Relaxed structures: GaSb/In0.8125Ga0.1875As0.4375Sb0.5625 on GaSb(001)

Each layer is strained to the substrate's lattice, and an alloy is one quasirandom cell.

A superlattice of the two layers (As11Ga28In20Sb37), relaxed in r2SCAN:
96
Lattice="8.6394 0 0 0 8.6394 0 0 0 37.5284" pbc="T T T"
Ga 8.611 4.441 0.709
Ga 8.634 8.535 0.741
Ga 4.338 4.346 0.752
Ga 4.313 8.629 0.788
Sb 2.145 4.369 2.242
Sb 6.485 4.345 2.287
Sb 2.143 8.605 2.287
Sb 6.485 8.63 2.289
Ga 2.134 2.178 3.753
Ga 6.498 2.167 3.792
Ga 2.161 6.475 3.833
Ga 6.471 6.488 3.828
Sb 0.006 2.167 5.329
Sb 4.307 2.167 5.29
Sb 8.635 6.48 5.345
Sb 4.317 6.48 5.351
Ga 4.314 0.017 6.847
Ga 0.001 0.006 6.858
Ga -0.001 4.32 6.864
Ga 4.316 4.309 6.852
Sb 2.16 0.005 8.385
Sb 6.476 0.007 8.38
Sb 2.16 4.318 8.386
Sb 6.475 4.315 8.38
Ga 2.159 2.161 9.913
Ga 6.479 2.163 9.91
Ga 2.161 6.48 9.911
Ga 6.477 6.478 9.906
Sb 4.321 2.163 11.434
Sb 8.637 2.162 11.436
Sb 4.32 6.476 11.439
Sb 8.638 6.476 11.442
Ga 4.326 0.003 12.955
Ga 8.634 0.005 12.963
Ga 0.005 4.313 12.975
Ga 4.316 4.315 12.97
Sb 2.165 0.01 14.47
Sb 6.475 0.003 14.492
Sb 2.165 4.303 14.511
Sb 6.477 4.31 14.494
Ga 2.177 2.132 16.049
Ga 6.466 2.156 16.036
Ga 2.163 6.498 15.99
Ga 6.482 6.475 16.008
Sb 8.633 2.129 17.541
Sb 0.011 6.491 17.508
Sb 4.314 6.492 17.504
Sb 4.332 2.133 17.592
In 0.05 4.322 19.236
In 4.267 4.356 19.266
In 4.355 8.584 19.339
In 8.624 8.614 19.314
As 2.147 4.335 20.805
As 2.159 8.625 20.801
As 6.503 8.513 20.909
Sb 6.492 4.405 20.951
In 2.176 2.16 22.291
In 2.093 6.484 22.345
In 6.46 2.022 22.434
Ga 6.568 6.581 22.464
As 8.588 6.536 23.894
Sb 4.385 6.523 23.958
Sb 0.046 2.129 24.058
Sb 4.269 2.113 24.13
In 8.623 4.477 25.532
In 4.34 4.381 25.721
In 0.072 8.501 25.661
In 4.206 8.564 25.845
Sb 2.095 4.426 27.353
Sb 6.553 4.425 27.389
As 2.075 8.509 27.376
Sb 6.525 8.548 27.387
In 2.067 2.05 28.885
Ga 2.058 6.571 28.889
In 6.592 2.165 29.008
Ga 6.593 6.492 28.996
Sb 4.294 6.522 30.344
As 0.038 6.518 30.354
As 0.043 2.121 30.565
Sb 4.3 2.123 30.584
In 0.08 4.378 31.926
In 4.217 4.415 32.138
In -0.001 8.572 32.05
In 4.351 8.541 32.258
As 2.08 4.379 33.632
As 2.11 8.592 33.638
Sb 6.537 4.456 33.679
As 6.559 8.486 33.721
In 6.51 2.068 35.135
In 2.123 2.166 35.066
In 2.04 6.489 35.222
Ga 6.609 6.559 35.285
Sb 4.3 2.153 36.81
Sb 4.398 6.504 36.758
As 8.562 6.505 36.819
Sb 0.015 2.155 36.869
